Relaxed point defects in V2O5 (P21/m)

Each is one defect in a periodic cell, named by the atoms that it adds and removes. Nearby atoms may have rearranged, and its site needn't be the most stable one. Unless it was free, the lattice is the bulk crystal's, which may come from another functional.

N in place of one O atom (NO59V24, charge +3), loosely relaxed in r2SCAN+rVV10:
84
Lattice="6.223 3.5368 7.026 6.2993 3.5368 -7.0592 0 10.6105 0" pbc="T T T"
O 6.483 4.391 -5.677
O 6.518 7.917 -5.652
O 6.52 11.543 -5.645
O 4.62 2.676 -4.883
O 4.65 6.159 -4.889
O 4.664 9.728 -4.903
V 7.558 7.961 -4.264
V 7.528 11.458 -4.243
V 7.109 4.396 -4.13
O 7.477 6.113 -3.887
O 7.175 9.722 -3.781
O 7.329 13.275 -3.796
O 5.463 4.436 -3.333
O 5.385 7.935 -3.314
O 5.382 11.502 -3.296
V 4.997 6.251 -2.821
V 5.055 9.717 -2.82
V 5.013 13.207 -2.817
O 3.466 2.703 -2.288
O 3.5 9.728 -2.283
O 9.775 9.722 -2.317
O 3.472 6.164 -2.24
O 9.832 6.182 -2.216
O 7.909 7.934 -2.21
O 7.889 11.483 -2.164
O 9.809 13.266 -2.187
O 7.946 15.028 -2.115
V 7.911 9.707 -1.562
V 1.629 2.699 -1.471
O 6.062 6.159 -1.486
V 7.948 6.174 -1.531
V 1.673 9.801 -1.474
O 6.072 13.345 -1.479
V 7.964 13.25 -1.516
V 1.678 6.233 -1.41
O 6.031 9.689 -1.411
O 4.467 11.784 -0.345
O 4.268 4.396 -0.055
O 4.243 7.779 -0.053
O 8.246 6.228 0.021
O 10.399 7.953 -0.047
O 8.296 9.697 -0.03
O 10.45 11.475 -0.002
O 8.259 13.211 0.036
O 10.461 15.043 -0.006
O 2.038 2.633 0.057
O 2.094 6.188 0.114
O 2.198 10.01 0.054
V 4.776 11.715 1.202
O 6.488 4.357 1.396
O 6.386 8.163 1.436
O 6.578 11.392 1.394
V 4.647 4.384 1.48
V 4.588 7.799 1.494
V 10.719 7.953 1.495
V 10.883 11.49 1.517
V 10.874 15.029 1.518
O 4.228 9.883 1.647
N 3.176 10.578 1.656
O 4.525 2.638 2.118
O 4.681 6.148 2.122
O 2.789 4.499 2.22
O 2.79 7.929 2.266
O 8.934 8.004 2.284
O 9.002 15.039 2.308
O 9.035 11.462 2.372
V 7.452 4.429 2.843
V 7.383 8.004 2.868
V 7.471 11.486 2.869
O 7.082 6.231 3.275
O 7.14 13.248 3.36
O 7.099 9.752 3.462
O 5.268 8.054 3.718
O 5.295 11.433 3.747
O 5.345 4.4 3.768
V 5.036 6.188 4.236
V 5.068 13.237 4.275
V 5.116 9.746 4.475
O 7.849 4.448 4.892
O 7.825 7.978 4.966
O 7.885 11.526 5.037
O 5.979 6.215 5.671
O 6.055 13.256 5.715
O 6.01 9.733 5.904

N in place of one O atom (NO59V24, atomic moments summing to 0.7 μB), loosely relaxed in r2SCAN+rVV10:
84
Lattice="6.223 3.5368 7.026 6.2993 3.5368 -7.0592 0 10.6105 0" pbc="T T T"
O 6.516 7.968 -5.682
O 6.513 11.488 -5.681
O 6.513 4.42 -5.647
O 4.653 2.654 -4.92
O 4.657 6.188 -4.92
O 4.654 9.726 -4.913
V 7.463 4.423 -4.223
V 7.499 7.961 -4.25
V 7.498 11.496 -4.249
O 7.158 6.216 -3.753
O 7.181 9.728 -3.756
O 7.156 13.237 -3.753
O 5.346 4.42 -3.314
O 5.368 7.961 -3.308
O 5.363 11.49 -3.311
V 5.059 6.191 -2.833
V 5.055 9.724 -2.829
V 5.056 13.258 -2.832
O 3.507 2.647 -2.285
O 3.51 6.193 -2.286
O 9.77 6.185 -2.338
O 3.506 9.724 -2.283
O 9.769 9.725 -2.309
O 9.772 13.263 -2.334
O 7.905 7.962 -2.157
O 7.908 11.494 -2.157
O 7.912 15.032 -2.21
V 7.894 6.2 -1.565
V 7.892 13.26 -1.564
V 1.626 2.656 -1.528
V 1.633 6.194 -1.53
V 1.629 9.726 -1.529
V 7.889 9.73 -1.544
O 6.044 6.171 -1.399
O 6.038 9.73 -1.394
O 6.042 13.274 -1.398
O 2.025 2.654 0.007
O 4.234 4.417 -0.019
O 2.032 6.189 0.004
O 8.31 6.189 -0.036
O 4.235 7.948 -0.021
O 10.488 7.953 -0.037
O 2.022 9.731 0.007
O 8.3 9.724 -0.014
O 4.19 11.489 -0.021
O 10.481 11.5 -0.037
O 8.305 13.278 -0.034
O 10.482 15.023 -0.037
O 6.493 4.44 1.372
O 6.49 7.939 1.372
O 6.525 11.497 1.357
V 4.629 4.418 1.515
V 4.625 7.949 1.515
V 10.85 7.957 1.505
V 4.642 11.489 1.502
V 10.888 11.497 1.494
V 10.887 15.025 1.495
O 4.661 2.661 2.114
O 4.621 6.188 2.135
O 4.66 9.713 2.113
N 2.782 11.498 2.226
O 2.753 4.415 2.27
O 2.751 7.966 2.269
O 9.012 7.958 2.258
O 9.03 11.495 2.272
O 9.017 15.035 2.264
V 7.465 4.425 2.803
V 7.457 7.958 2.805
V 7.471 11.497 2.792
O 7.152 6.191 3.297
O 7.151 9.726 3.284
O 7.151 13.264 3.287
O 5.343 4.422 3.732
O 5.346 7.954 3.73
O 5.331 11.493 3.707
V 5.021 6.186 4.213
V 5.031 9.722 4.202
V 5.03 13.262 4.2
O 7.864 7.96 4.889
O 7.863 11.496 4.892
O 7.86 15.031 4.892
O 5.997 9.731 5.64
O 5.993 13.255 5.641
O 5.997 6.189 5.65

Mo in place of one V atom (MoO60V23, atomic moments summing to 1 μB), loosely relaxed in r2SCAN+rVV10:
84
Lattice="6.223 3.5368 7.026 6.2993 3.5368 -7.0592 0 10.6105 0" pbc="T T T"
O 6.503 4.417 -5.676
O 6.53 7.954 -5.687
O 6.512 11.5 -5.678
O 4.655 2.654 -4.921
O 4.663 6.188 -4.923
O 4.667 9.723 -4.922
V 7.466 4.42 -4.252
V 7.495 11.495 -4.252
V 7.505 7.959 -4.246
O 7.189 6.189 -3.767
O 7.185 9.725 -3.767
O 7.185 13.263 -3.761
O 5.385 4.42 -3.325
O 5.374 7.954 -3.326
O 5.369 11.493 -3.318
V 5.057 9.721 -2.852
V 5.057 6.188 -2.848
V 5.052 13.26 -2.849
O 3.499 2.661 -2.311
O 3.504 6.182 -2.305
O 9.776 6.188 -2.297
O 3.505 9.718 -2.308
O 9.774 9.724 -2.304
O 9.773 13.259 -2.3
O 7.904 7.958 -2.168
O 7.899 11.495 -2.167
O 7.899 15.032 -2.164
V 7.888 6.19 -1.552
V 7.89 9.728 -1.556
V 7.885 13.266 -1.553
V 1.631 2.654 -1.534
V 1.644 6.184 -1.532
V 1.645 9.731 -1.536
O 6.034 6.19 -1.415
O 6.034 9.721 -1.414
O 6.03 13.262 -1.41
O 4.222 11.489 -0.155
O 2.048 2.651 -0.004
O 4.228 4.452 -0.043
O 2.036 6.187 0.001
O 8.282 6.192 -0.018
O 4.225 7.914 -0.045
O 10.476 7.953 -0.047
O 2.051 9.733 -0.004
O 8.285 9.731 -0.021
O 10.49 11.495 -0.044
O 8.283 13.263 -0.02
O 10.479 15.028 -0.041
O 6.495 11.494 1.348
O 6.466 4.419 1.374
O 6.461 7.958 1.375
V 4.612 4.452 1.496
V 4.603 7.918 1.495
V 10.85 7.957 1.492
Mo 4.625 11.492 1.457
V 10.908 11.493 1.485
V 10.874 15.03 1.493
O 4.611 2.665 2.114
O 4.622 6.187 2.138
O 4.611 9.71 2.112
O 9.003 7.96 2.25
O 2.732 11.492 2.246
O 2.755 4.423 2.27
O 2.748 7.957 2.262
O 9.029 11.494 2.265
O 9.009 15.03 2.253
V 7.458 4.423 2.799
V 7.45 7.957 2.799
V 7.502 11.495 2.842
O 7.131 6.188 3.286
O 7.127 9.732 3.272
O 7.129 13.257 3.273
O 5.335 4.414 3.745
O 5.335 7.96 3.744
O 5.308 11.493 3.702
V 5.026 6.184 4.219
V 5.028 9.714 4.232
V 5.03 13.266 4.232
O 7.854 7.962 4.886
O 7.874 11.493 4.873
O 7.862 15.026 4.885
O 6.004 6.185 5.655
O 6.004 9.75 5.654
O 6.006 13.237 5.656

Sn in place of one V atom (O60SnV23, charge -1), loosely relaxed in r2SCAN+rVV10:
84
Lattice="6.223 3.5368 7.026 6.2993 3.5368 -7.0592 0 10.6105 0" pbc="T T T"
O 6.347 4.424 -5.982
O 6.519 8.003 -5.668
O 6.525 11.447 -5.668
O 4.649 2.634 -4.942
O 4.64 6.207 -4.946
O 4.651 9.728 -4.879
Sn 7.445 4.422 -4.326
V 7.517 7.996 -4.259
V 7.526 11.456 -4.257
O 7.151 6.29 -3.744
O 7.182 9.726 -3.727
O 7.152 13.161 -3.749
O 5.402 4.42 -3.379
O 5.327 7.964 -3.298
O 5.324 11.485 -3.291
V 5.049 6.198 -2.856
V 5.049 13.252 -2.85
V 5.018 9.724 -2.815
O 9.765 6.185 -2.362
O 9.773 13.258 -2.354
O 3.507 2.679 -2.285
O 3.505 6.168 -2.298
O 9.765 9.733 -2.29
O 3.481 9.719 -2.246
O 7.928 15.03 -2.164
O 7.911 7.971 -2.135
O 7.907 11.485 -2.146
V 7.888 6.195 -1.563
V 7.894 13.258 -1.561
V 1.614 2.655 -1.499
V 1.62 6.197 -1.516
V 1.597 9.727 -1.493
V 7.872 9.731 -1.522
O 6.03 6.167 -1.419
O 6.024 9.717 -1.393
O 6.038 13.291 -1.419
O 10.269 7.95 -0.103
O 4.295 11.499 -0.093
O 2.023 2.651 0.037
O 4.265 4.423 -0.015
O 2.037 6.198 0.015
O 8.28 6.158 -0.029
O 4.271 7.949 -0.015
O 1.991 9.729 0.046
O 8.258 9.757 0.015
O 10.479 11.509 -0.028
O 8.295 13.265 -0.028
O 10.483 15.017 -0.026
O 6.528 4.477 1.391
O 6.537 7.893 1.387
V 10.851 7.955 1.373
O 6.517 11.506 1.391
V 4.657 4.423 1.522
V 4.671 7.954 1.521
V 4.563 11.495 1.473
V 10.867 11.493 1.51
V 10.882 15.032 1.509
O 4.734 2.694 2.102
O 4.744 9.685 2.099
O 4.643 6.188 2.164
O 2.992 11.49 2.217
O 2.773 4.425 2.264
O 9.033 7.948 2.313
O 2.78 7.957 2.265
O 9.023 11.519 2.284
O 9.024 15.022 2.29
V 7.474 4.427 2.832
V 7.481 7.951 2.833
V 7.456 11.502 2.8
O 7.173 6.187 3.349
O 7.174 9.719 3.305
O 7.158 13.278 3.318
O 5.352 7.95 3.748
O 5.373 11.494 3.732
O 5.348 4.428 3.753
V 5.017 6.189 4.228
V 5.036 9.727 4.187
V 5.028 13.257 4.183
O 7.86 7.959 4.927
O 7.859 11.499 4.922
O 7.866 15.033 4.932
O 5.991 9.726 5.645
O 5.99 6.193 5.675
O 5.974 13.261 5.65

Sn in place of one V atom (O60SnV23, charge +1), loosely relaxed in r2SCAN+rVV10:
84
Lattice="6.223 3.5368 7.026 6.2993 3.5368 -7.0592 0 10.6105 0" pbc="T T T"
O 6.516 7.995 -5.622
O 6.487 11.451 -5.621
O 4.717 2.658 -4.854
O 4.725 6.179 -4.853
O 4.622 9.721 -4.88
V 7.526 8.004 -4.214
V 7.472 11.436 -4.208
Sn 7.454 4.42 -3.973
O 7.16 6.318 -3.66
O 7.144 9.719 -3.668
O 7.146 13.134 -3.654
O 5.408 4.423 -3.441
O 5.311 7.974 -3.239
O 5.329 11.469 -3.23
V 5.056 6.251 -2.78
V 5.063 13.203 -2.786
V 5.038 9.716 -2.733
O 9.723 6.214 -2.35
O 9.707 13.237 -2.359
O 3.498 2.709 -2.324
O 3.498 6.146 -2.285
O 3.476 9.712 -2.258
O 9.741 9.723 -2.275
O 7.906 7.983 -2.077
O 7.888 11.466 -2.045
O 7.977 15.034 -1.988
V 1.6 2.701 -1.575
V 1.572 6.191 -1.574
V 1.581 9.687 -1.584
V 7.919 6.25 -1.453
O 6.048 6.139 -1.357
V 7.882 9.722 -1.438
V 7.909 13.206 -1.441
O 6.04 13.336 -1.354
O 6.018 9.701 -1.299
O 4.279 11.533 -0.177
O 2.072 2.919 -0.084
O 4.153 7.896 -0.073
O 2.002 9.467 -0.077
O 4.254 4.468 -0.042
O 1.952 6.192 -0.037
O 10.517 11.499 -0.02
O 10.468 15.018 -0.007
O 8.353 6.298 0.066
O 8.335 9.693 0.079
O 8.315 13.193 0.086
O 10.847 7.956 0.172
O 1.556 0.899 1.134
O 6.391 7.894 1.318
O 6.5 11.499 1.307
O 6.516 4.476 1.369
V 4.624 11.507 1.369
V 4.636 4.437 1.493
V 4.507 7.949 1.469
V 10.891 11.507 1.516
V 10.85 15.008 1.527
V 10.574 7.956 1.736
O 4.615 9.701 2.018
O 2.813 11.526 1.952
O 4.674 2.683 2.055
O 4.588 6.189 2.139
O 8.855 7.97 2.146
O 9.028 11.44 2.249
O 2.761 4.435 2.283
O 2.714 7.927 2.289
O 9.023 15.077 2.294
V 7.459 11.492 2.741
V 7.453 4.427 2.808
V 7.271 7.957 2.765
O 7.055 9.727 3.201
O 7.148 13.258 3.244
O 7.116 6.198 3.297
O 5.224 11.494 3.631
O 5.328 4.42 3.728
O 5.319 7.96 3.687
V 4.964 9.742 4.144
V 4.982 6.179 4.21
V 4.978 13.256 4.154
O 7.801 7.995 4.811
O 7.832 11.462 4.781
O 7.846 15.032 4.928
O 5.972 6.226 5.633
O 5.931 9.759 5.573
O 5.947 13.197 5.581

Sn in place of one V atom (O60SnV23, charge +3), loosely relaxed in r2SCAN+rVV10:
84
Lattice="6.223 3.5368 7.026 6.2993 3.5368 -7.0592 0 10.6105 0" pbc="T T T"
O 6.532 8.006 -5.641
O 6.485 11.426 -5.644
O 4.689 2.648 -4.861
O 4.716 6.183 -4.859
O 4.61 9.72 -4.871
V 7.527 8.011 -4.219
V 7.458 11.428 -4.226
Sn 7.565 4.426 -3.871
O 7.144 6.307 -3.725
O 7.14 9.715 -3.665
O 7.158 13.155 -3.747
O 5.463 4.42 -3.484
O 5.308 7.971 -3.235
O 5.35 11.475 -3.235
V 5.057 6.242 -2.8
V 5.057 13.213 -2.807
V 5.021 9.723 -2.738
O 3.5 2.709 -2.299
O 3.497 6.121 -2.287
O 9.72 6.211 -2.337
O 9.742 9.724 -2.287
O 9.72 13.236 -2.316
O 3.463 9.74 -2.228
O 7.901 7.977 -2.089
O 7.879 11.475 -2.06
O 8.021 15.036 -1.922
V 1.512 2.671 -1.689
V 1.614 6.194 -1.527
V 1.595 9.677 -1.539
O 6.055 6.125 -1.378
V 7.916 6.273 -1.412
V 7.847 9.724 -1.446
V 7.915 13.185 -1.399
O 6.057 13.354 -1.391
O 6.001 9.697 -1.301
O 4.355 11.532 -0.153
O 4.127 7.914 -0.056
O 2.021 2.507 0.049
O 4.187 4.414 -0.029
O 1.986 6.211 0.006
O 1.936 9.534 -0.001
O 10.517 11.496 -0.02
O 10.466 15.008 -0.026
O 8.331 6.346 0.108
O 8.329 9.693 0.061
O 8.286 13.143 0.132
O 10.839 7.959 0.171
O 1.663 1.304 0.655
O 6.377 7.932 1.321
O 6.546 11.445 1.313
O 6.49 4.493 1.358
V 4.744 11.493 1.384
V 4.616 4.42 1.493
V 4.473 7.964 1.484
V 10.912 11.511 1.51
V 10.854 15.003 1.506
V 10.577 7.957 1.735
O 2.637 11.64 1.737
O 4.654 2.644 2.075
O 4.584 6.194 2.129
O 4.529 9.751 2.058
O 8.845 7.985 2.174
O 2.769 4.427 2.287
O 2.712 7.909 2.288
O 9.04 11.428 2.284
O 9.005 15.066 2.26
V 7.45 4.401 2.78
V 7.259 7.985 2.753
V 7.492 11.488 2.789
O 7.156 13.245 3.228
O 7.069 9.718 3.261
O 7.158 6.202 3.362
O 5.319 4.425 3.714
O 5.325 7.957 3.696
O 5.249 11.491 3.674
V 4.949 6.174 4.161
V 4.979 9.743 4.202
V 4.973 13.253 4.171
O 7.843 11.472 4.838
O 7.832 7.943 4.916
O 7.829 15.042 4.879
O 5.988 6.192 5.632
O 5.968 9.732 5.615
O 5.967 13.24 5.585

Sn in place of one V atom (O60SnV23, atomic moments summing to 0.8 μB), loosely relaxed in r2SCAN+rVV10:
84
Lattice="6.223 3.5368 7.026 6.2993 3.5368 -7.0592 0 10.6105 0" pbc="T T T"
O 6.368 4.425 -5.988
O 6.533 8.002 -5.669
O 6.535 11.444 -5.67
O 4.648 2.631 -4.944
O 4.646 6.203 -4.946
O 4.651 9.727 -4.876
Sn 7.447 4.428 -4.327
V 7.53 7.999 -4.258
V 7.542 11.45 -4.261
O 7.179 6.292 -3.754
O 7.195 13.165 -3.77
O 7.194 9.723 -3.73
O 5.403 4.419 -3.395
O 5.332 7.961 -3.303
O 5.331 11.488 -3.296
V 5.042 6.194 -2.868
V 5.045 13.252 -2.864
V 5.021 9.723 -2.819
O 3.503 2.68 -2.296
O 3.498 6.158 -2.307
O 9.778 6.18 -2.306
O 9.775 9.734 -2.301
O 9.784 13.261 -2.331
O 3.482 9.724 -2.246
O 7.911 11.486 -2.159
O 7.937 15.032 -2.175
O 7.917 7.966 -2.133
V 7.898 13.259 -1.563
V 1.633 2.652 -1.505
V 1.636 6.185 -1.512
V 7.88 6.193 -1.549
V 1.62 9.737 -1.479
V 7.879 9.731 -1.528
O 6.025 6.159 -1.435
O 6.029 9.713 -1.4
O 6.04 13.299 -1.44
O 10.28 7.945 -0.097
O 4.348 11.491 -0.124
O 2.037 2.633 0.032
O 4.243 4.455 -0.036
O 8.243 6.148 -0.008
O 2.047 6.168 0.018
O 4.254 7.926 -0.041
O 8.267 9.769 0.007
O 10.479 11.509 -0.021
O 8.289 13.264 -0.029
O 10.491 15.007 -0.028
O 2.021 9.778 0.06
O 6.477 4.37 1.386
O 6.503 7.967 1.37
V 10.868 7.951 1.375
V 4.719 11.481 1.417
O 6.565 11.523 1.381
V 4.633 4.448 1.5
V 4.659 7.945 1.492
V 10.889 11.491 1.51
V 10.894 15.025 1.505
O 4.654 2.647 2.105
O 4.654 6.188 2.127
O 4.675 9.724 2.085
O 2.796 7.945 2.25
O 2.788 4.422 2.258
O 9.013 7.951 2.3
O 3.078 11.542 2.277
O 9.034 11.515 2.317
O 9.002 15.016 2.273
V 7.463 4.415 2.83
V 7.47 7.956 2.826
V 7.484 11.502 2.848
O 7.139 6.181 3.283
O 7.166 9.728 3.305
O 7.158 13.267 3.332
O 5.333 4.412 3.745
O 5.343 7.959 3.728
O 5.395 11.495 3.759
V 5.026 6.188 4.222
V 5.046 9.729 4.216
V 5.035 13.253 4.234
O 7.854 7.947 4.903
O 7.867 11.499 4.942
O 7.866 15.039 4.908
O 6.002 6.191 5.657
O 6.004 9.708 5.662
O 5.997 13.273 5.682

Sn in place of one V atom (O60SnV23, charge +2, atomic moments summing to 0.9 μB), loosely relaxed in r2SCAN+rVV10:
84
Lattice="6.223 3.5368 7.026 6.2993 3.5368 -7.0592 0 10.6105 0" pbc="T T T"
O 6.531 8.007 -5.64
O 6.484 11.445 -5.637
O 4.7 2.655 -4.856
O 4.729 6.179 -4.867
O 4.62 9.724 -4.879
V 7.54 8.014 -4.229
V 7.472 11.428 -4.23
Sn 7.451 4.419 -3.902
O 7.163 6.312 -3.711
O 7.148 9.718 -3.683
O 7.147 13.142 -3.706
O 5.405 4.422 -3.456
O 5.314 7.975 -3.251
O 5.334 11.47 -3.238
V 5.042 6.256 -2.796
V 5.047 13.198 -2.795
V 5.028 9.717 -2.737
O 9.707 13.247 -2.353
O 3.485 2.696 -2.311
O 3.487 6.145 -2.292
O 9.717 6.207 -2.345
O 9.738 9.722 -2.303
O 3.47 9.725 -2.238
O 7.902 7.978 -2.1
O 7.883 11.472 -2.068
O 7.98 15.037 -1.95
V 1.586 2.697 -1.578
V 1.576 6.182 -1.56
V 1.574 9.696 -1.574
V 7.883 9.724 -1.459
O 6.046 6.142 -1.382
V 7.917 6.263 -1.439
V 7.914 13.197 -1.43
O 6.044 13.336 -1.379
O 6.02 9.699 -1.314
O 2.001 2.884 -0.056
O 4.233 4.455 -0.06
O 4.127 7.907 -0.083
O 4.319 11.531 -0.141
O 1.958 6.177 -0.026
O 1.934 9.516 -0.037
O 10.517 11.507 -0.024
O 10.458 15.02 -0.014
O 8.336 6.323 0.082
O 8.344 9.693 0.054
O 8.314 13.172 0.096
O 10.849 7.949 0.169
O 1.736 11.516 1.088
O 6.503 4.445 1.344
O 6.377 7.932 1.306
O 6.589 11.489 1.283
V 4.793 11.499 1.373
V 4.637 4.431 1.469
V 4.502 7.952 1.452
V 10.916 11.513 1.506
V 10.846 15.008 1.518
V 10.563 7.957 1.73
O 4.644 2.647 2.048
O 4.589 9.735 2.022
O 2.816 11.521 1.986
O 4.589 6.189 2.1
O 8.84 7.977 2.145
O 2.774 4.435 2.271
O 2.718 7.93 2.274
O 9.063 11.435 2.289
O 9.007 15.075 2.283
V 7.441 4.424 2.791
V 7.261 7.961 2.759
V 7.508 11.489 2.787
O 7.064 9.734 3.214
O 7.157 13.25 3.239
O 7.099 6.196 3.272
O 5.244 11.495 3.625
O 5.318 4.413 3.697
O 5.311 7.966 3.674
V 4.968 13.256 4.149
V 4.976 6.177 4.185
V 4.965 9.743 4.156
O 7.793 7.984 4.816
O 7.837 11.472 4.81
O 7.82 15.033 4.919
O 5.961 6.214 5.611
O 5.935 9.759 5.581
O 5.944 13.208 5.571

Co in place of one V atom (CoO60V23, charge -2), loosely relaxed in r2SCAN+rVV10:
84
Lattice="6.223 3.5368 7.026 6.2993 3.5368 -7.0592 0 10.6105 0" pbc="T T T"
O 6.54 4.424 -5.7
O 6.493 8.016 -5.668
O 6.519 11.436 -5.676
O 4.672 6.221 -4.924
O 4.639 9.726 -4.883
O 4.681 13.232 -4.919
V 7.495 7.953 -4.265
V 7.519 11.502 -4.249
Co 7.315 4.421 -4.043
O 7.162 6.248 -3.779
O 7.168 13.204 -3.785
O 7.173 9.729 -3.718
O 5.479 4.42 -3.371
O 5.353 7.969 -3.283
O 5.347 11.484 -3.29
V 5.093 6.209 -2.868
V 5.083 13.243 -2.867
V 5.053 9.727 -2.819
O 3.532 2.695 -2.319
O 3.538 6.149 -2.331
O 9.78 6.201 -2.33
O 3.505 9.721 -2.271
O 9.771 9.723 -2.309
O 9.784 13.253 -2.318
O 7.921 15.03 -2.187
O 7.91 7.963 -2.147
O 7.918 11.491 -2.147
V 1.647 6.202 -1.562
V 7.912 6.192 -1.583
V 7.906 13.264 -1.58
V 1.636 2.662 -1.543
V 1.628 9.709 -1.525
V 7.88 9.724 -1.548
O 6.054 6.172 -1.419
O 6.032 9.733 -1.377
O 6.05 13.274 -1.424
O 10.572 7.953 -0.082
O 10.491 11.496 -0.051
O 2.031 2.722 -0.011
O 4.255 4.402 -0.013
O 2.068 6.189 -0.032
O 8.313 6.168 -0.048
O 4.259 7.967 -0.008
O 2.013 9.665 0.01
O 8.297 9.719 -0.017
O 4.061 11.499 0.046
O 8.297 13.294 -0.042
O 10.498 15.025 -0.037
O 6.502 4.441 1.383
O 6.52 7.927 1.372
V 11.037 7.957 1.445
O 6.415 11.507 1.377
V 4.628 4.412 1.53
V 4.661 7.966 1.529
V 10.837 11.493 1.499
V 10.9 15.029 1.5
V 4.247 11.496 1.634
O 4.639 2.693 2.149
O 4.648 6.187 2.149
O 4.65 9.689 2.145
O 8.98 11.513 2.206
O 2.753 4.447 2.251
O 2.769 7.935 2.262
O 9.058 7.958 2.252
O 9.018 15.019 2.265
O 2.713 11.495 2.365
V 7.394 11.498 2.711
V 7.47 4.418 2.812
V 7.517 7.96 2.795
O 7.182 6.19 3.3
O 7.158 9.717 3.271
O 7.14 13.272 3.299
O 5.339 7.949 3.739
O 5.33 11.493 3.726
O 5.361 4.432 3.752
V 5.023 6.193 4.209
V 5.034 9.718 4.191
V 5.035 13.265 4.193
O 7.878 7.964 4.86
O 7.881 11.489 4.888
O 7.881 15.033 4.911
O 6.011 6.21 5.642
O 6.018 9.722 5.628
O 6.003 13.246 5.64

Co in place of one V atom (CoO60V23, charge +2), loosely relaxed in r2SCAN+rVV10:
84
Lattice="6.223 3.5368 7.026 6.2993 3.5368 -7.0592 0 10.6105 0" pbc="T T T"
O 6.541 7.938 -5.643
O 6.513 11.518 -5.633
O 4.734 6.17 -4.857
O 4.659 9.73 -4.918
O 4.72 2.668 -4.849
V 7.523 7.959 -4.206
V 7.478 11.492 -4.203
Co 7.334 4.424 -3.828
O 7.171 6.217 -3.677
O 7.172 9.724 -3.726
O 7.165 13.24 -3.67
O 5.477 4.422 -3.406
O 5.354 7.97 -3.275
O 5.374 11.481 -3.264
V 5.077 6.243 -2.79
V 5.065 9.724 -2.774
V 5.087 13.212 -2.784
O 3.508 2.705 -2.328
O 3.505 6.131 -2.318
O 9.723 6.158 -2.309
O 3.501 9.734 -2.279
O 9.752 9.725 -2.311
O 9.722 13.296 -2.321
O 7.902 7.963 -2.123
O 7.894 11.487 -2.095
O 7.832 4.425 -2.014
V 1.624 2.672 -1.588
V 1.61 6.177 -1.567
V 1.614 9.716 -1.591
V 7.896 6.231 -1.476
V 7.905 9.722 -1.499
V 7.911 13.226 -1.472
O 6.021 6.195 -1.347
O 6.038 9.709 -1.344
O 6.028 13.274 -1.344
O 2.026 2.731 -0.053
O 4.116 7.938 -0.058
O 4.194 4.421 -0.041
O 1.983 6.177 -0.029
O 8.324 6.267 0.047
O 1.99 9.653 -0.05
O 8.349 9.69 0.019
O 4.223 11.503 -0.045
O 10.527 11.484 -0.028
O 10.5 15.043 -0.028
O 8.33 13.225 0.053
O 10.84 7.948 0.157
O 6.464 4.403 1.336
O 6.373 7.996 1.312
O 6.56 11.477 1.277
O 1.406 0.887 1.445
V 4.786 11.491 1.441
V 4.613 4.416 1.484
V 4.5 7.957 1.476
V 10.927 11.499 1.502
V 10.874 15.025 1.507
V 10.609 7.956 1.727
O 4.564 2.615 2.097
O 4.578 6.192 2.086
O 8.872 7.964 2.144
O 4.526 9.764 2.086
O 2.505 11.501 2.161
O 9.013 15.089 2.239
O 2.76 4.407 2.294
O 2.727 7.969 2.3
O 9.059 11.443 2.268
V 7.455 4.427 2.765
V 7.286 7.97 2.751
V 7.51 11.496 2.788
O 7.08 6.199 3.224
O 7.092 9.734 3.225
O 7.176 13.251 3.207
O 5.295 11.498 3.649
O 5.3 4.405 3.69
O 5.316 7.973 3.679
V 4.994 6.178 4.179
V 4.974 9.748 4.179
V 4.963 13.257 4.168
O 7.811 7.965 4.826
O 7.866 11.482 4.81
O 7.843 15.038 4.834
O 5.989 6.196 5.59
O 5.969 9.755 5.589
O 5.987 13.231 5.562

Co in place of one V atom (CoO60V23, charge +4), loosely relaxed in r2SCAN+rVV10:
84
Lattice="6.223 3.5368 7.026 6.2993 3.5368 -7.0592 0 10.6105 0" pbc="T T T"
O 6.526 7.964 -5.654
O 6.488 11.492 -5.641
O 4.738 2.701 -4.885
O 4.755 6.138 -4.897
O 4.654 9.732 -4.91
V 7.52 7.957 -4.22
V 7.475 11.475 -4.224
Co 7.329 4.416 -3.794
O 7.17 6.237 -3.696
O 7.159 9.723 -3.725
O 7.145 13.22 -3.705
O 5.555 4.422 -3.404
O 5.349 7.962 -3.252
O 5.362 11.491 -3.235
V 5.076 13.21 -2.851
V 5.077 6.244 -2.85
V 5.052 9.723 -2.766
O 3.524 2.721 -2.341
O 3.525 6.109 -2.338
O 9.701 6.119 -2.293
O 3.497 9.738 -2.255
O 9.738 9.734 -2.29
O 9.71 13.321 -2.311
O 7.837 4.422 -2.101
O 7.903 7.981 -2.1
O 7.892 11.476 -2.091
V 1.602 2.664 -1.567
V 1.617 6.168 -1.554
V 1.61 9.719 -1.565
V 7.924 6.29 -1.476
V 7.904 9.727 -1.462
V 7.957 13.168 -1.473
O 6.068 6.081 -1.394
O 6.09 13.403 -1.403
O 6.038 9.712 -1.341
O 4.134 7.908 -0.078
O 4.279 11.547 -0.068
O 2.028 2.706 -0.03
O 4.189 4.427 -0.043
O 1.998 6.159 -0.022
O 10.662 7.945 0.048
O 1.972 9.688 -0.012
O 10.521 11.501 -0.049
O 10.476 15.018 -0.047
O 8.297 6.28 0.061
O 8.334 9.708 0.058
O 8.324 13.19 0.063
O 6.366 8.017 1.333
O 6.578 11.483 1.305
O 6.458 4.379 1.355
V 4.812 11.499 1.431
O 1.527 0.89 1.46
V 4.602 4.424 1.481
V 4.495 7.949 1.462
V 10.918 11.506 1.479
V 10.846 15.018 1.487
V 10.561 7.958 1.628
O 4.551 2.612 2.106
O 4.584 6.193 2.097
O 4.507 9.773 2.072
O 8.87 7.969 2.174
O 2.572 11.496 2.219
O 9.021 15.105 2.246
O 2.757 4.417 2.284
O 2.72 7.956 2.279
O 9.082 11.43 2.289
V 7.461 4.43 2.776
V 7.278 7.969 2.774
V 7.537 11.495 2.824
O 7.065 6.195 3.23
O 7.081 9.741 3.246
O 7.179 13.248 3.22
O 5.274 4.399 3.714
O 5.305 7.98 3.699
O 5.279 11.5 3.666
V 4.978 6.177 4.188
V 4.984 9.75 4.198
V 4.956 13.251 4.182
O 7.806 7.957 4.839
O 7.878 11.487 4.834
O 7.842 15.038 4.837
O 5.983 6.188 5.606
O 5.97 9.763 5.604
O 5.982 13.23 5.574
